Relaxed structures: Fm-3m Mg2Si(111) on I41/a CaZnF4(001)

5 cells of Mg2Si(111) on 3 of CaZnF4(001), with [1-21] along [110]; the film is strained by −0.5% and −4.3% in the plane and +1.4% along its normal. The learned potential PET-MAD placed the film on the substrate, for up to three pairs of terminations. DFT then relaxed up to 6 Å on each side of the interface, with the rest of the substrate held and the rest of the film rigid, and the same atoms of each slab alone.

The interface (21 Ca, 84 F, 70 Mg, 35 Si and 21 Zn atoms), relaxed in r2SCAN+rVV10:
231
Lattice="5.2394 5.2394 0 -10.4788 5.2394 0 0 0 57.6" pbc="T T F"
F 1.107 1.304 6.774
F -6.349 3.938 6.775
F -1.109 3.939 6.775
F -4.132 6.543 6.774
F 1.107 6.543 6.774
F -6.349 9.178 6.775
Zn -0.002 0.001 7.581
Zn -5.241 5.24 7.581
Zn -0.002 5.24 7.581
Ca -2.621 2.621 7.783
Ca 2.618 2.621 7.783
Ca -2.621 7.861 7.783
F -1.355 0.942 8.624
F -3.89 4.298 8.626
F 1.35 4.298 8.626
F -6.594 6.181 8.624
F -1.355 6.181 8.624
F -3.89 9.537 8.626
F 1.386 1.712 9.534
F -6.629 3.537 9.533
F -1.389 3.537 9.533
F -3.854 6.951 9.534
F 1.386 6.951 9.534
F -6.629 8.777 9.533
Ca -7.861 5.242 10.438
Ca -2.622 5.242 10.438
Ca 2.618 5.242 10.438
Zn -5.242 2.623 10.494
Zn -0.003 2.623 10.494
Zn -5.242 7.862 10.494
F -0.949 1.244 11.445
F -4.289 3.996 11.444
F 0.95 3.996 11.444
F -6.188 6.483 11.445
F -0.949 6.483 11.445
F -4.289 9.235 11.444
F -6.904 3.968 12.21
F -1.665 3.968 12.21
F 3.575 3.968 12.21
F -8.814 6.511 12.21
F -3.575 6.511 12.21
F 1.665 6.511 12.21
Ca 0 0 13.209
Zn -2.62 2.62 13.209
Zn 2.62 2.62 13.209
Ca -5.239 5.239 13.209
Ca 0 5.239 13.209
Zn -2.62 7.859 13.209
F -1.271 1.665 14.207
F -3.968 3.575 14.207
F 1.271 3.575 14.207
F -6.511 6.904 14.207
F -1.271 6.904 14.207
F -3.968 8.814 14.207
F -6.511 4.285 14.941
F -1.271 4.285 14.941
F 3.968 4.285 14.941
F -9.208 6.194 14.941
F -3.968 6.194 14.941
F 1.271 6.194 14.941
Ca -5.239 2.62 15.939
Ca 0 2.62 15.939
Zn -7.859 5.239 15.939
Zn -2.62 5.239 15.939
Zn 2.62 5.239 15.939
Ca -5.239 7.859 15.939
F -1.665 1.348 16.937
F -3.575 3.891 16.937
F 1.665 3.891 16.937
F -6.904 6.588 16.937
F -1.665 6.588 16.937
F -3.575 9.13 16.937
F 0.955 1.348 17.671
F -6.194 3.891 17.671
F -0.955 3.891 17.671
F -4.285 6.588 17.671
F 0.955 6.588 17.671
F -6.194 9.13 17.671
Zn 0 0 18.669
Ca -2.62 2.62 18.669
Ca 2.62 2.62 18.669
Zn -5.239 5.239 18.669
Zn 0 5.239 18.669
Ca -2.62 7.859 18.669
F -1.348 0.955 19.667
F -3.891 4.285 19.667
F 1.348 4.285 19.667
F -6.588 6.194 19.667
F -1.348 6.194 19.667
F -3.891 9.524 19.667
F -6.541 3.522 20.323
F -6.642 8.912 20.335
F 1.455 1.591 20.401
F -1.372 3.583 20.488
F -3.826 6.89 20.492
F 1.35 7.025 20.564
Zn 0.009 2.522 21.199
Zn -5.227 7.977 21.172
Ca -7.817 5.071 21.37
Ca 2.615 5.423 21.473
Ca -2.58 5.239 21.559
Zn -0.121 7.894 21.642
F -6.302 6.703 22.234
F -0.722 1.178 22.31
F 1.179 3.646 22.342
F -0.632 6.124 22.329
F -4.264 9.137 22.318
F -4.284 4.105 22.369
F -6.693 3.803 22.904
F 3.693 4.126 22.975
F -8.569 6.132 23.331
Zn -7.726 7.81 23.478
F -3.44 6.441 23.611
F 1.807 6.402 23.618
F -1.824 3.831 23.693
Ca -5.494 5.387 23.904
Ca 0.18 4.755 24.06
Ca -5.11 10.268 24.118
F -6.326 7.393 24.876
F -0.853 1.638 25.008
Zn -2.875 2.581 24.971
F 1.916 3.493 24.983
F -3.396 8.982 25.055
F -4.178 4.293 25.19
F -0.67 6.446 25.158
Zn -2.704 6.979 25.325
Mg -7.368 8.124 26.521
Mg -0.899 1.802 26.908
Mg -3.242 9.302 26.942
Mg -4.273 4.892 27.012
Mg -0.109 6.099 27.002
Si -3.424 2.473 27.601
Si -2.589 6.764 27.742
Si -5.648 9.863 27.738
Si 0.648 3.664 27.795
Si -6.677 5.704 27.758
Mg -6.026 3.283 28.681
Mg -1.763 4.26 28.683
Mg 2.461 5.301 28.662
Mg -9.079 6.471 28.694
Mg -5.026 7.492 28.697
Mg -3.535 2.503 30.494
Mg 0.622 3.62 30.499
Mg -6.713 5.684 30.496
Mg -2.564 6.736 30.545
Mg -5.644 9.9 30.488
Si -5.987 3.228 31.403
Si -1.836 4.31 31.434
Si 2.389 5.353 31.458
Si -9.143 6.406 31.458
Si -4.961 7.447 31.462
Mg -1.103 1.867 32.377
Mg -4.247 5.011 32.377
Mg -0.055 6.059 32.377
Mg -7.391 8.155 32.377
Mg -3.199 9.203 32.377
Mg -6.012 3.245 34.201
Mg -1.82 4.293 34.201
Mg 2.371 5.341 34.201
Mg -9.156 6.389 34.201
Mg -4.964 7.437 34.201
Si -1.112 1.858 35.14
Si -4.256 5.002 35.14
Si -0.064 6.05 35.14
Si -7.399 8.145 35.14
Si -3.208 9.193 35.14
Mg -3.548 2.566 36.078
Mg 0.643 3.614 36.078
Mg -6.692 5.71 36.078
Mg -2.501 6.758 36.078
Mg -5.644 9.901 36.078
Mg -1.122 1.848 37.902
Mg -4.265 4.992 37.902
Mg -0.074 6.04 37.902
Mg -7.409 8.136 37.902
Mg -3.217 9.183 37.902
Si -3.557 2.557 38.841
Si 0.634 3.604 38.841
Si -6.701 5.7 38.841
Si -2.509 6.748 38.841
Si -5.653 9.892 38.841
Mg -5.993 3.265 39.779
Mg -1.802 4.313 39.779
Mg 2.39 5.361 39.779
Mg -9.137 6.408 39.779
Mg -4.946 7.456 39.779
Mg -3.567 2.547 41.603
Mg 0.625 3.595 41.603
Mg -6.711 5.69 41.603
Mg -2.519 6.738 41.603
Mg -5.663 9.882 41.603
Si -6.002 3.255 42.542
Si -1.811 4.303 42.542
Si 2.381 5.351 42.542
Si -9.146 6.399 42.542
Si -4.954 7.447 42.542
Mg -1.103 1.867 43.48
Mg -4.247 5.011 43.48
Mg -0.055 6.059 43.48
Mg -7.391 8.155 43.48
Mg -3.199 9.203 43.48
Mg -6.012 3.245 45.303
Mg -1.82 4.293 45.303
Mg 2.371 5.341 45.303
Mg -9.156 6.389 45.303
Mg -4.964 7.437 45.303
Si -1.111 1.859 46.225
Si -4.255 5.003 46.225
Si -0.063 6.051 46.225
Si -7.398 8.147 46.225
Si -3.207 9.194 46.225
Mg -3.546 2.567 47.176
Mg 0.645 3.615 47.176
Mg -6.69 5.711 47.176
Mg -2.498 6.758 47.176
Mg -5.642 9.902 47.176
Mg -1.12 1.846 48.955
Mg -4.263 4.989 48.955
Mg -0.072 6.037 48.955
Mg -7.407 8.133 48.955
Mg -3.216 9.181 48.955
Si -3.563 2.548 49.96
Si 0.629 3.596 49.96
Si -6.706 5.692 49.96
Si -2.515 6.74 49.96
Si -5.659 9.883 49.96
Mg -5.998 3.256 50.715
Mg -1.807 4.304 50.715
Mg 2.385 5.352 50.715
Mg -9.142 6.4 50.715
Mg -4.95 7.448 50.715

The strained slab of Fm-3m Mg2Si(111) alone (70 Mg and 35 Si atoms), relaxed in r2SCAN+rVV10:
105
Lattice="5.2394 5.2394 0 -10.4788 5.2394 0 0 0 38.4" pbc="T T F"
Mg -1.169 1.839 7.333
Mg -4.313 4.982 7.333
Mg -0.121 6.03 7.333
Mg -7.457 8.126 7.333
Mg -3.265 9.174 7.333
Si -3.606 2.546 8.071
Si 0.586 3.594 8.072
Si -6.749 5.69 8.071
Si -2.558 6.738 8.071
Si -5.701 9.882 8.072
Mg -6.047 3.249 9.066
Mg -1.856 4.296 9.066
Mg 2.336 5.344 9.066
Mg -9.191 6.392 9.066
Mg -4.999 7.44 9.066
Mg -3.623 2.529 10.864
Mg 0.568 3.577 10.864
Mg -6.767 5.673 10.864
Mg -2.575 6.721 10.864
Mg -5.719 9.864 10.864
Si -6.058 3.238 11.81
Si -1.866 4.286 11.81
Si 2.325 5.334 11.81
Si -9.202 6.382 11.81
Si -5.01 7.43 11.81
Mg -1.158 1.852 12.74
Mg -4.301 4.996 12.74
Mg -0.11 6.043 12.74
Mg -7.445 8.139 12.74
Mg -3.253 9.187 12.74
Mg -6.066 3.23 14.564
Mg -1.875 4.278 14.564
Mg 2.317 5.326 14.564
Mg -9.21 6.373 14.564
Mg -5.018 7.421 14.564
Si -1.166 1.842 15.504
Si -4.31 4.986 15.504
Si -0.119 6.034 15.504
Si -7.454 8.13 15.504
Si -3.262 9.178 15.504
Mg -3.603 2.55 16.441
Mg 0.589 3.598 16.441
Mg -6.746 5.694 16.441
Mg -2.555 6.742 16.441
Mg -5.698 9.886 16.441
Mg -1.176 1.833 18.265
Mg -4.32 4.976 18.265
Mg -0.128 6.024 18.265
Mg -7.463 8.12 18.265
Mg -3.272 9.168 18.265
Si -3.611 2.541 19.205
Si 0.58 3.589 19.205
Si -6.755 5.685 19.205
Si -2.564 6.732 19.205
Si -5.707 9.876 19.205
Mg -6.048 3.249 20.142
Mg -1.856 4.297 20.142
Mg 2.335 5.345 20.142
Mg -9.191 6.393 20.142
Mg -5 7.441 20.142
Mg -3.621 2.531 21.966
Mg 0.57 3.579 21.966
Mg -6.765 5.675 21.966
Mg -2.573 6.723 21.966
Mg -5.717 9.866 21.966
Si -6.056 3.239 22.905
Si -1.865 4.287 22.905
Si 2.327 5.335 22.905
Si -9.2 6.383 22.905
Si -5.009 7.431 22.905
Mg -1.158 1.852 23.843
Mg -4.301 4.996 23.843
Mg -0.11 6.043 23.843
Mg -7.445 8.139 23.843
Mg -3.253 9.187 23.843
Mg -6.066 3.23 25.667
Mg -1.875 4.278 25.667
Mg 2.317 5.326 25.667
Mg -9.21 6.373 25.667
Mg -5.018 7.421 25.667
Si -1.165 1.844 26.589
Si -4.309 4.987 26.589
Si -0.117 6.035 26.589
Si -7.453 8.131 26.589
Si -3.261 9.179 26.589
Mg -3.6 2.551 27.54
Mg 0.591 3.599 27.54
Mg -6.744 5.695 27.54
Mg -2.553 6.743 27.54
Mg -5.696 9.886 27.54
Mg -1.174 1.83 29.318
Mg -4.318 4.974 29.318
Mg -0.126 6.022 29.318
Mg -7.462 8.117 29.318
Mg -3.27 9.165 29.318
Si -3.617 2.532 30.323
Si 0.574 3.58 30.323
Si -6.761 5.676 30.323
Si -2.569 6.724 30.323
Si -5.713 9.868 30.323
Mg -6.053 3.24 31.078
Mg -1.861 4.288 31.078
Mg 2.331 5.336 31.078
Mg -9.196 6.384 31.078
Mg -5.005 7.432 31.078
